Relaxed surfaces of NbMg5Rh4 (Cmmm)

Miller indices refer to the conventional cell with roughly a = 4.5 Å, b = 16.0 Å, c = 4.5 Å. A slab's termination, or an adsorbate's site, needn't be the most stable one. Unless it was free, the lattice is the bulk crystal's, which may come from another functional.

A (010) slab (5 Mg, 1 Nb and 4 Rh atoms), relaxed in RPBE:
10
Lattice="4.4583 0 0 0 4.4594 0 0 0 21.1313" pbc="T T F"
Mg 0 0 7.414
Mg 2.229 2.23 7.469
Rh 2.229 0 9.003
Rh 0 2.23 9.003
Nb 0 0 10.566
Mg 2.229 2.23 10.566
Rh 2.229 0 12.128
Rh 0 2.23 12.128
Mg 0 0 13.718
Mg 2.229 2.23 13.662

A (010) slab with CO added as an adsorbate (1 C, 10 Mg, 2 Nb, 1 O and 8 Rh atoms), relaxed in RPBE with the first 12 atoms held:
22
Lattice="4.4583 4.4594 0 -4.4583 4.4594 0 0 0 21.1313" pbc="T T F"
Mg 0 0 6.164
Mg -2.229 2.23 6.219
Mg 2.229 2.23 6.219
Mg 0 4.459 6.164
Rh 0 2.23 7.753
Rh -2.229 4.459 7.753
Rh 2.229 4.459 7.753
Rh 0 6.689 7.753
Nb 0 0 9.316
Mg -2.229 2.23 9.316
Mg 2.229 2.23 9.316
Nb 0 4.459 9.316
Rh 0.011 2.23 10.879
Rh 2.229 4.448 10.88
Rh -2.229 4.471 10.879
Rh -0.011 6.689 10.879
Mg -2.229 2.23 12.4
Mg 0 0 12.469
Mg 2.229 2.23 12.485
Mg 0 4.459 12.469
C -2.237 6.673 14.741
O -2.243 6.663 15.897

A (010) slab with CO added as an adsorbate (1 C, 10 Mg, 2 Nb, 1 O and 8 Rh atoms), relaxed in RPBE with the first 12 atoms held:
22
Lattice="4.4583 4.4594 0 -4.4583 4.4594 0 0 0 21.1313" pbc="T T F"
Mg 0 0 6.164
Mg -2.229 2.23 6.219
Mg 2.229 2.23 6.219
Mg 0 4.459 6.164
Rh 0 2.23 7.753
Rh -2.229 4.459 7.753
Rh 2.229 4.459 7.753
Rh 0 6.689 7.753
Nb 0 0 9.316
Mg -2.229 2.23 9.316
Mg 2.229 2.23 9.316
Nb 0 4.459 9.316
Rh -2.262 4.466 10.863
Rh 2.197 4.453 10.863
Rh -0.012 6.689 10.899
Rh 0.024 2.23 10.988
Mg -0.052 4.537 12.483
Mg -2.197 6.689 12.506
Mg 2.167 6.689 12.51
Mg -0.052 8.841 12.483
C -0.184 2.23 13.076
O 0.76 2.23 13.957
